PbMnBr2I2 (C2/m)

This crystal was derived from PbCdBr2I2 (C2/m; itself a constructed crystal) by replacing Cd by Mn.

The geometry is from r2SCAN+D3(BJ) (500 eV cutoff) under symmetry constraints. Values from the hybrid HSE06+D3(BJ) and rVV10 follow a separate relaxation.

Computing times, on virtual CPUs of a shared AMD EPYC server
Method | k-points | One run
r2SCAN+D3(BJ) | 6×4×6 | 2.1 min on 1 CPU
rVV10 | 6×4×6 | 68 s on 1 CPU
r2SCAN+rVV10 | 6×4×6 | 53 s on 1 CPU
DD-PBE0 | 3×2×3 | 64 s on 1 CPU
HSE06+D3(BJ) | 4×2×4 | 53 s on 2 CPUs
PBEsol+DMFT (w2dynamics) | 8×6×8 | not given
One run is the wall time to compute the 6-atom cell from scratch, at fixed geometry with those k-points, plus any analysis of its bands, orbitals and charges, which differs between methods. One run of DD-PBE0 leaves out the run for its permittivity. Semilocal runs correct the energies, forces and stresses of HSE06+D3(BJ) for a coarse k-mesh, and a single run's time leaves them out. DMFT's k-points and times are for primitive cells, which can have fewer atoms, and one run covers its bands and all the iterations of its loop.

Spin-orbit coupling is left out of the properties listed below, though the crystal holds I and Pb. The formation energy's elemental references include the Br2 molecule, the I2 molecule and antiferromagnetic fcc Mn. HSE06+D3(BJ): In tests on layered crystals, this functional made a layer's own lattice about 1% too small, and put the layers about 3% too close. The HSE06+D3(BJ) k-mesh is coarse, which can put its gap about 0.05 eV off. Bulk PbMnBr2I2 was computed with parallel spins. At its relaxed geometry under rVV10, the lower of two antiparallel starts ends within 15 meV per magnetic atom, so the true order is left open.

data_PbMnBr2I2
_symmetry_space_group_name_H-M 'C2/m'
_symmetry_Int_Tables_number 12
_cell_length_a 14.892
_cell_length_b 4.229
_cell_length_c 7.52
_cell_angle_alpha 90
_cell_angle_beta 118.45
_cell_angle_gamma 90
loop_
_atom_site_label
_atom_site_fract_x
_atom_site_fract_y
_atom_site_fract_z
Br1 0.617 0 0.3149
Mn1 0 0.5 0.5
I1 0.1322 0 0.7654
Pb1 0 0 0

Band gap (eV): r2SCAN+D3(BJ) gives 2.46, HSE06+D3(BJ) gives 3.20, rVV10 gives 1.28
Formation energy (eV/atom): r2SCAN+D3(BJ) gives −1.174, rVV10 gives −0.954
Spin moment per atom (μB): r2SCAN+D3(BJ) gives 0.83, HSE06+D3(BJ) gives 0.83, rVV10 gives 0.83
Volume per atom (Å³): r2SCAN+D3(BJ) gives 34.71, HSE06+D3(BJ) gives 32.99, rVV10 gives 34.56
Bulk modulus (GPa): HSE06+D3(BJ) gives 20, rVV10 gives 20

In r2SCAN+D3(BJ) the valence edge is mainly I p and Mn d; the conduction edge is mainly Mn d. Dynamical mean-field theory (PBEsol+DMFT in w2dynamics; U = 6.8 eV and J = 0.76 eV on Mn d; a static U of 3 eV on Br p and 3 eV on I p) describes the paramagnet at 600 K. Such results depend on U and J, and a gap is typically 0.6 eV off. The paramagnet is an insulator, whose states are 15% Mn d just below the gap and 0% just above. It has a gap of about 3.0 eV and unscreened d moments of up to 4.9 μB.

At 0 K, r2SCAN+D3(BJ) finds no imaginary vibration at the zone centre.